Relaxed point defects in Hf2AlC (P63/mmc)

Each is one defect in a periodic cell, named by the atoms that it adds and removes. Nearby atoms may have rearranged, and its site needn't be the most stable one. Unless it was free, the lattice is the bulk crystal's, which may come from another functional.

One Al vacancy (Al17C18Hf36), relaxed in r2SCAN:
71
Lattice="-9.7922 0 0 4.8961 -8.4803 0 0 0 14.3443" pbc="T T T"
C -4.896 -8.477 0.047
C -1.643 -8.474 0.009
C 1.643 -8.474 0.009
C -6.526 -5.655 0.047
C -3.267 -5.655 0.047
C -4.896 -2.84 0.009
Hf 0 -7.535 1.244
Hf -6.531 -1.886 1.244
Hf -3.262 -1.886 1.244
Hf -3.233 -7.556 1.279
Hf 3.233 -7.556 1.279
Hf -4.896 -4.676 1.279
Hf -1.624 -4.707 1.259
Hf 1.624 -4.707 1.259
Hf 0 -1.893 1.259
Al -1.494 -6.575 3.586
Al 1.494 -6.575 3.586
Al 0 -3.769 3.586
Al -6.615 -3.66 3.586
Al -3.177 -3.66 3.586
Al -8.109 -1.072 3.586
Al -1.683 -1.072 3.586
Al -4.896 -0.942 3.586
Hf -3.233 -7.556 5.893
Hf 3.233 -7.556 5.893
Hf 0 -7.535 5.928
Hf -4.896 -4.676 5.893
Hf -1.624 -4.707 5.913
Hf 1.624 -4.707 5.913
Hf -6.531 -1.886 5.928
Hf -3.262 -1.886 5.928
Hf 0 -1.893 5.913
C -4.896 -8.477 7.126
C -6.526 -5.655 7.126
C -3.267 -5.655 7.126
C -1.643 -8.474 7.163
C 1.643 -8.474 7.163
C 0 -5.653 7.177
C -4.896 -2.84 7.163
C -1.632 -2.827 7.177
C 1.632 -2.827 7.177
Hf -4.896 -6.596 8.371
Hf -1.637 -6.592 8.412
Hf 1.637 -6.592 8.412
Hf -6.529 -3.776 8.412
Hf -3.263 -3.776 8.412
Hf 0 -3.769 8.419
Hf -8.166 -0.94 8.412
Hf -4.896 -0.942 8.417
Hf -1.626 -0.94 8.412
Al -3.286 -7.525 10.758
Al 0 -7.531 10.758
Al 3.286 -7.525 10.758
Al -4.896 -4.737 10.758
Al -1.649 -4.721 10.758
Al 1.649 -4.721 10.758
Al -6.534 -1.888 10.758
Al -3.258 -1.888 10.758
Al 0 -1.865 10.758
Hf -4.896 -6.596 13.146
Hf -1.637 -6.592 13.105
Hf 1.637 -6.592 13.105
Hf -6.529 -3.776 13.105
Hf -3.263 -3.776 13.105
Hf 0 -3.769 13.098
Hf -8.166 -0.94 13.105
Hf -4.896 -0.942 13.099
Hf -1.626 -0.94 13.105
C 0 -5.653 14.34
C -1.632 -2.827 14.34
C 1.632 -2.827 14.34
